Relaxed structures: AgIn3Sb2Te2

In AgIn3Sb2Te2, every Ag atom was replaced by Li, Na, K or Au. Each began in the structure of AgIn3Sb2Te2, and the atoms and the lattice relaxed within its symmetry.

AgIn3Sb2Te2 (P-4m2), relaxed in SCAN+rVV10 (VASP):
{"group": "P-4m2", "cell": {"a": 4.575, "c": 12.924}, "sites": [["Ag", "1a", 0, 0, 0], ["In", "1d", 0, 0, 0.5], ["In", "2f", 0.5, 0.5, 0.249], ["Sb", "2g", 0, 0.5, 0.3741], ["Te", "2g", 0, 0.5, 0.8811]]}

AgIn3Sb2Te2 (P-4m2), relaxed in vdW-DF-C09 (SIESTA):
{"group": "P-4m2", "cell": {"a": 4.619, "c": 12.994}, "sites": [["Ag", "1a", 0, 0, 0], ["In", "1d", 0, 0, 0.5], ["In", "2f", 0.5, 0.5, 0.2473], ["Sb", "2g", 0, 0.5, 0.3733], ["Te", "2g", 0, 0.5, 0.8823]]}

LiIn3Sb2Te2 (P-4m2), relaxed in SCAN+rVV10 (VASP):
{"group": "P-4m2", "cell": {"a": 4.565, "c": 12.84}, "sites": [["In", "1d", 0, 0, 0.5], ["In", "2f", 0.5, 0.5, 0.246], ["Li", "1a", 0, 0, 0], ["Sb", "2g", 0, 0.5, 0.3729], ["Te", "2g", 0, 0.5, 0.8835]]}

NaIn3Sb2Te2 (P-4m2), relaxed in SCAN+rVV10 (VASP):
{"group": "P-4m2", "cell": {"a": 4.575, "c": 13.797}, "sites": [["In", "1d", 0, 0, 0.5], ["In", "2f", 0.5, 0.5, 0.2646], ["Na", "1a", 0, 0, 0], ["Sb", "2g", 0, 0.5, 0.3822], ["Te", "2g", 0, 0.5, 0.8553]]}

KIn3Sb2Te2 (P-4m2), unstable to distortion according to a learned potential, relaxed in r2SCAN (VASP):
{"group": "P-4m2", "cell": {"a": 4.622, "c": 14.885}, "sites": [["In", "1d", 0, 0, 0.5], ["In", "2f", 0.5, 0.5, 0.2803], ["K", "1a", 0, 0, 0], ["Sb", "2g", 0, 0.5, 0.39], ["Te", "2g", 0, 0.5, 0.8306]]}

KIn3Sb2Te2 (P-4m2), unstable to distortion according to a learned potential, relaxed in SCAN+rVV10 (VASP):
{"group": "P-4m2", "cell": {"a": 4.578, "c": 14.833}, "sites": [["In", "1d", 0, 0, 0.5], ["In", "2f", 0.5, 0.5, 0.2801], ["K", "1a", 0, 0, 0], ["Sb", "2g", 0, 0.5, 0.39], ["Te", "2g", 0, 0.5, 0.8312]]}

AuIn3Sb2Te2 (P-4m2), relaxed in SCAN+rVV10 (VASP):
{"group": "P-4m2", "cell": {"a": 4.565, "c": 12.761}, "sites": [["Au", "1a", 0, 0, 0], ["In", "1d", 0, 0, 0.5], ["In", "2f", 0.5, 0.5, 0.2436], ["Sb", "2g", 0, 0.5, 0.3712], ["Te", "2g", 0, 0.5, 0.8896]]}

AuIn3Sb2Te2 (P-4m2), relaxed in vdW-DF-C09 (SIESTA):
{"group": "P-4m2", "cell": {"a": 4.628, "c": 12.917}, "sites": [["Au", "1a", 0, 0, 0], ["In", "1d", 0, 0, 0.5], ["In", "2f", 0.5, 0.5, 0.2463], ["Sb", "2g", 0, 0.5, 0.3726], ["Te", "2g", 0, 0.5, 0.8849]]}

NaIn3Sb2Te2 (P-4m2), held on the lattice of AgIn3Sb2Te2, relaxed in PBEsol (VASP):
{"group": "P-4m2", "cell": {"a": 4.584, "c": 12.896}, "sites": [["In", "1d", 0, 0, 0.5], ["In", "2f", 0.5, 0.5, 0.2596], ["Na", "1a", 0, 0, 0], ["Sb", "2g", 0, 0.5, 0.3795], ["Te", "2g", 0, 0.5, 0.8627]]}

NaIn3Sb2Te2 (P-4m2), held on the lattice of AgIn3Sb2Te2, relaxed in r2SCAN (VASP):
{"group": "P-4m2", "cell": {"a": 4.608, "c": 13.057}, "sites": [["In", "1d", 0, 0, 0.5], ["In", "2f", 0.5, 0.5, 0.2596], ["Na", "1a", 0, 0, 0], ["Sb", "2g", 0, 0.5, 0.3795], ["Te", "2g", 0, 0.5, 0.8624]]}

NaIn3Sb2Te2 (P-4m2), held on the lattice of AgIn3Sb2Te2, relaxed in SCAN+rVV10 (VASP):
{"group": "P-4m2", "cell": {"a": 4.575, "c": 12.924}, "sites": [["In", "1d", 0, 0, 0.5], ["In", "2f", 0.5, 0.5, 0.2593], ["Na", "1a", 0, 0, 0], ["Sb", "2g", 0, 0.5, 0.3795], ["Te", "2g", 0, 0.5, 0.8632]]}
